Relaxed structures from a DFT study of the reaction H2* → 2 H* on Ni/Si-terminated NiSi(111) precovered with 5.2 H per nm²

They can include metastable forms and reference structures, such as a clean host or a free molecule. Learned potentials proposed many of the starting structures, and made any amorphous part.

A slab (H6Ni42Si48), relaxed in rev-vdW-DF2 with the first 51 atoms held:
96
Lattice="12.2077 0 0 -3.6401 9.4845 0 0 0 22.5" pbc="T T F"
Si 10.925 0.632 6
Si 5.643 3.794 6
Si 0.36 6.955 6
Ni 10.224 2.833 6.214
Ni 4.942 5.995 6.214
Ni -0.341 9.156 6.214
Si 5.426 0.475 6.349
Si 0.144 3.637 6.349
Si 7.069 6.798 6.349
Si 1.746 1.488 6.425
Si 8.671 4.65 6.425
Si 3.389 7.811 6.425
Ni 3.874 2.291 6.56
Ni -1.409 5.453 6.56
Ni 5.516 8.614 6.56
Si 8.455 1.331 6.774
Si 3.172 4.492 6.774
Si -2.11 7.654 6.774
Ni 6.365 2.25 7.511
Ni 1.083 5.412 7.511
Ni 8.008 8.573 7.511
Ni -0.119 1.743 7.78
Ni 6.806 4.905 7.78
Ni 1.523 8.066 7.78
Si 9.998 2.662 8.517
Si 4.716 5.824 8.517
Si -0.567 8.985 8.517
Ni 2.372 1.702 8.731
Ni 9.297 4.863 8.731
Ni 4.015 8.025 8.731
Si 6.102 0.357 8.942
Si 4.499 2.505 8.866
Si 0.82 3.518 8.942
Si -0.783 5.667 8.866
Si 7.745 6.68 8.942
Si 6.142 8.828 8.866
Ni 8.229 1.16 9.077
Ni 2.947 4.321 9.077
Ni -2.336 7.483 9.077
Si 0.603 0.2 9.291
Si 7.528 3.361 9.291
Si 2.246 6.522 9.291
Ni 10.721 1.119 10.028
Ni 5.438 4.28 10.028
Ni 0.156 7.441 10.028
Ni 4.236 0.612 10.297
Ni -1.046 3.773 10.297
Ni 5.879 6.934 10.297
Si 2.147 1.531 11.033
Si 9.072 4.692 11.033
Si 3.789 7.854 11.033
Ni 6.708 0.584 11.243
Ni 1.434 3.738 11.275
Ni 8.331 6.888 11.284
Si 8.859 1.352 11.434
Si 5.154 2.391 11.444
Si 3.581 4.526 11.404
Si -0.129 5.552 11.432
Si -1.718 7.662 11.445
Si 6.812 8.712 11.435
Ni 7.315 3.152 11.532
Ni -3.244 9.478 11.542
Ni 2.027 6.337 11.577
Si -0.304 2.21 11.749
Si 1.353 8.551 11.742
Si 6.592 5.359 11.8
Ni 4.505 6.312 12.56
Ni 9.731 3.105 12.67
Ni -0.795 9.413 12.664
Ni -2.012 5.782 12.827
Ni 4.946 8.953 12.801
Ni 3.295 2.631 12.874
Si 6.566 0.227 13.642
Ni 5.811 2.455 13.597
Ni 0.481 5.62 13.62
Ni 7.449 8.822 13.624
Si 1.209 3.384 13.652
Si 8.16 6.568 13.687
Si 7.841 3.446 13.834
Si 0.944 0.253 13.853
Ni -0.545 1.889 13.905
Si 2.596 6.345 13.947
Ni 1.199 8.129 13.887
Si 4.17 4.428 14.002
Ni 6.333 5.088 14.027
Si 9.548 1.095 14.119
Si -0.972 7.422 14.103
Si 4.199 0.932 14.274
Si -1.167 4.157 14.296
Si 5.771 7.365 14.288
H 5.251 4.772 15.242
H 8.959 1.293 15.493
H -1.54 7.643 15.482
H 3.843 0.934 15.738
H -1.556 4.212 15.749
H 5.329 7.494 15.721
